Relaxed structures from a DFT study of HI adsorbed on bare TiN(100)

They can include metastable forms and reference structures, such as a clean host or a free molecule. Learned potentials proposed many of the starting structures, and made any amorphous part.

A slab (HIN52Ti52), relaxed in RPBE with the first 52 atoms held:
106
Lattice="10.896 0 0 0 10.896 0 0 0 23.2691" pbc="T T F"
N 0 0 5.058
Ti 2.095 0.419 5.058
N 4.191 0.838 5.058
Ti 6.286 1.258 5.058
N 8.382 1.676 5.058
Ti 10.477 2.095 5.058
N 1.676 2.514 5.058
Ti 3.772 2.934 5.058
N 5.867 3.353 5.058
Ti 7.962 3.772 5.058
N 10.057 4.191 5.058
Ti 1.258 4.61 5.058
N 3.353 5.029 5.058
Ti 5.448 5.448 5.058
N 7.543 5.867 5.058
Ti 9.639 6.286 5.058
N 0.838 6.706 5.058
Ti 2.934 7.124 5.058
N 5.029 7.543 5.058
Ti 7.124 7.962 5.058
N 9.22 8.382 5.058
Ti 0.419 8.801 5.058
N 2.514 9.22 5.058
Ti 4.61 9.639 5.058
N 6.706 10.057 5.058
Ti 8.801 10.477 5.058
Ti 0 0 7.195
N 2.095 0.419 7.195
Ti 4.191 0.838 7.195
N 6.286 1.258 7.195
Ti 8.382 1.676 7.195
N 10.477 2.095 7.195
Ti 1.676 2.514 7.195
N 3.772 2.934 7.195
Ti 5.867 3.353 7.195
N 7.962 3.772 7.195
Ti 10.057 4.191 7.195
N 1.258 4.61 7.195
Ti 3.353 5.029 7.195
N 5.448 5.448 7.195
Ti 7.543 5.867 7.195
N 9.639 6.286 7.195
Ti 0.838 6.706 7.195
N 2.934 7.124 7.195
Ti 5.029 7.543 7.195
N 7.124 7.962 7.195
Ti 9.22 8.382 7.195
N 0.419 8.801 7.195
Ti 2.514 9.22 7.195
N 4.61 9.639 7.195
Ti 6.706 10.057 7.195
N 8.801 10.477 7.195
Ti 2.102 0.412 9.327
Ti 6.29 1.233 9.334
Ti 10.477 2.101 9.331
N 1.675 2.519 9.347
Ti 3.772 2.933 9.334
N 5.867 3.351 9.346
Ti 7.962 3.768 9.331
Ti 1.252 4.644 9.337
Ti 5.441 5.454 9.327
N 7.547 5.872 9.347
Ti 9.671 6.292 9.337
N 0.837 6.706 9.337
Ti 2.898 7.12 9.337
Ti 7.128 7.987 9.332
Ti 0.418 8.766 9.334
Ti 4.635 9.641 9.335
Ti 8.778 10.473 9.335
N 10.895 10.89 9.347
N 4.191 0.837 9.35
N 8.383 1.675 9.35
N 10.057 4.192 9.351
N 3.351 5.031 9.351
N 5.024 7.544 9.351
N 9.22 8.381 9.356
N 2.517 9.218 9.351
N 6.706 10.056 9.372
Ti 0.005 0.004 11.346
Ti 7.538 5.866 11.346
Ti 4.193 0.836 11.364
Ti 8.382 1.671 11.364
Ti 1.677 2.507 11.35
Ti 5.868 3.36 11.35
Ti 10.056 4.191 11.363
Ti 3.352 5.031 11.363
Ti 5.036 7.547 11.36
Ti 9.217 8.384 11.373
Ti 2.51 9.218 11.359
N 2.096 0.417 11.511
N 6.282 1.276 11.466
N 10.48 2.095 11.511
N 3.772 2.934 11.511
N 7.96 3.772 11.51
N 1.26 4.596 11.492
N 5.447 5.449 11.511
N 9.626 6.28 11.493
N 2.944 7.128 11.491
N 7.129 7.947 11.473
N 0.415 8.812 11.493
N 4.594 9.634 11.469
Ti 6.705 10.053 11.545
N 8.818 10.483 11.471
Ti 0.836 6.707 11.591
H 0.842 6.695 13.352
I 6.688 10.091 14.376
